Relaxed crystal structures

PbAu2S2 (C2/c), relaxed in r2SCAN+rVV10:
{"group": "C2/c", "cell": {"a": 9.437, "b": 9.042, "c": 7.07, "beta": 127.03}, "sites": [["Au", "4a", 0, 0, 0], ["Au", "4c", 0.25, 0.25, 0], ["Pb", "4e", 0, 0.3448, 0.25], ["S", "8f", 0.2956, 0.0638, 0.2514]]}

AgPbAuS2 (C2/c), relaxed in r2SCAN+rVV10:
{"group": "C2/c", "cell": {"a": 9.595, "b": 8.424, "c": 7.392, "beta": 127.97}, "sites": [["Au", "4a", 0, 0, 0], ["Ag", "4c", 0.25, 0.25, 0], ["Pb", "4e", 0, 0.3368, 0.25], ["S", "8f", 0.2966, 0.058, 0.269]]}

PbAu2S2 (P21/c), relaxed in r2SCAN+rVV10:
{"group": "P2_1/n", "cell": {"a": 6.519, "b": 6.449, "c": 11.424, "beta": 93.67}, "sites": [["Au", "2a", 0, 0, 0], ["Au", "2b", 0.5, 0, 0], ["Au", "4e", 0.7593, 0.2843, 0.2572], ["Pb", "4e", 0.2827, 0.5435, 0.1199], ["S", "4e", 0.2634, 0.1126, 0.1279], ["S", "4e", 0.8593, 0.5271, 0.1252]]}

PbAu2S2 (P41212), relaxed in r2SCAN+rVV10:
{"group": "P4_12_12", "cell": {"a": 6.415, "c": 11.584}, "sites": [["Pb", "4a", 0.803, 0.803, 0], ["Au", "8b", 0.5368, 0.2597, 0.8679], ["S", "8b", 0.7791, 0.3672, 0.002]]}

PbAu2SeS (P212121), relaxed in r2SCAN+rVV10:
{"group": "P2_12_12_1", "cell": {"a": 6.735, "b": 6.174, "c": 11.812}, "sites": [["Pb", "4a", 0.5988, 0.7622, 0.139], ["Au", "4a", 0.2933, 0.2694, 0.9882], ["Au", "4a", 0.0018, 0.5427, 0.2544], ["S", "4a", 0.5291, 0.3166, 0.1264], ["Se", "4a", 0.1609, 0.7853, 0.1187]]}

PbAu2SeS (P41), relaxed in r2SCAN+rVV10:
{"group": "P4_1", "cell": {"a": 6.466, "c": 11.875}, "sites": [["Pb", "4a", 0.8185, 0.3055, 0], ["Au", "4a", 0.5458, 0.7652, 0.8796], ["Au", "4a", 0.2612, 0.0367, 0.1473], ["S", "4a", 0.7829, 0.8743, 1.0127], ["Se", "4a", 0.3646, 0.2807, 1.0038]]}

Pb2Au4SeS3 (P21), relaxed in r2SCAN+rVV10:
{"group": "P2_1", "cell": {"a": 6.539, "b": 6.348, "c": 11.687, "beta": 89.79}, "sites": [["Pb", "2a", 0.6002, 0.783, 0.8778], ["Pb", "2a", 0.0743, 0.7319, 0.6145], ["Au", "2a", 0.2725, 0.284, 0.7419], ["Au", "2a", 0.7701, 0.2392, 0.7617], ["Au", "2a", 0.0026, 0.5746, 0.0068], ["Au", "2a", 0.5013, 0.9608, 0.4952], ["S", "2a", 0.512, 0.3554, 0.8801], ["S", "2a", 0.0137, 0.1692, 0.6246], ["S", "2a", 0.6399, 0.7184, 0.6216], ["Se", "2a", 0.1531, 0.8134, 0.8682]]}

Pb2Au4SeS3 (C2), relaxed in r2SCAN+rVV10:
{"group": "C2", "cell": {"a": 9.146, "b": 9.061, "c": 11.746, "beta": 89.86}, "sites": [["Pb", "2a", 0, 0.812, 0], ["Pb", "2b", 0, 0.1874, 0.5], ["Pb", "4c", 0.6979, -0.0139, 0.2567], ["Au", "4c", 0.142, 0.3915, 0.8581], ["Au", "4c", 0.8647, 0.5948, 0.3677], ["Au", "4c", 0.0945, 0.1342, 0.1265], ["Au", "4c", 0.8971, 0.8561, 0.6171], ["Se", "4c", 0.2093, 0.5691, 0.0023], ["S", "4c", 0.7948, 0.4203, 0.5005], ["S", "4c", 0.9207, 0.1977, 0.2599], ["S", "4c", 0.069, 0.7876, 0.7504]]}

PbAu2S2 (P41212), relaxed in r2SCAN:
{"group": "P4_12_12", "cell": {"a": 6.537, "c": 11.645}, "sites": [["Pb", "4a", 0.7878, 0.7878, 0], ["Au", "8b", 0.5301, 0.2572, 0.869], ["S", "8b", 0.7736, 0.3606, -0.0002]]}
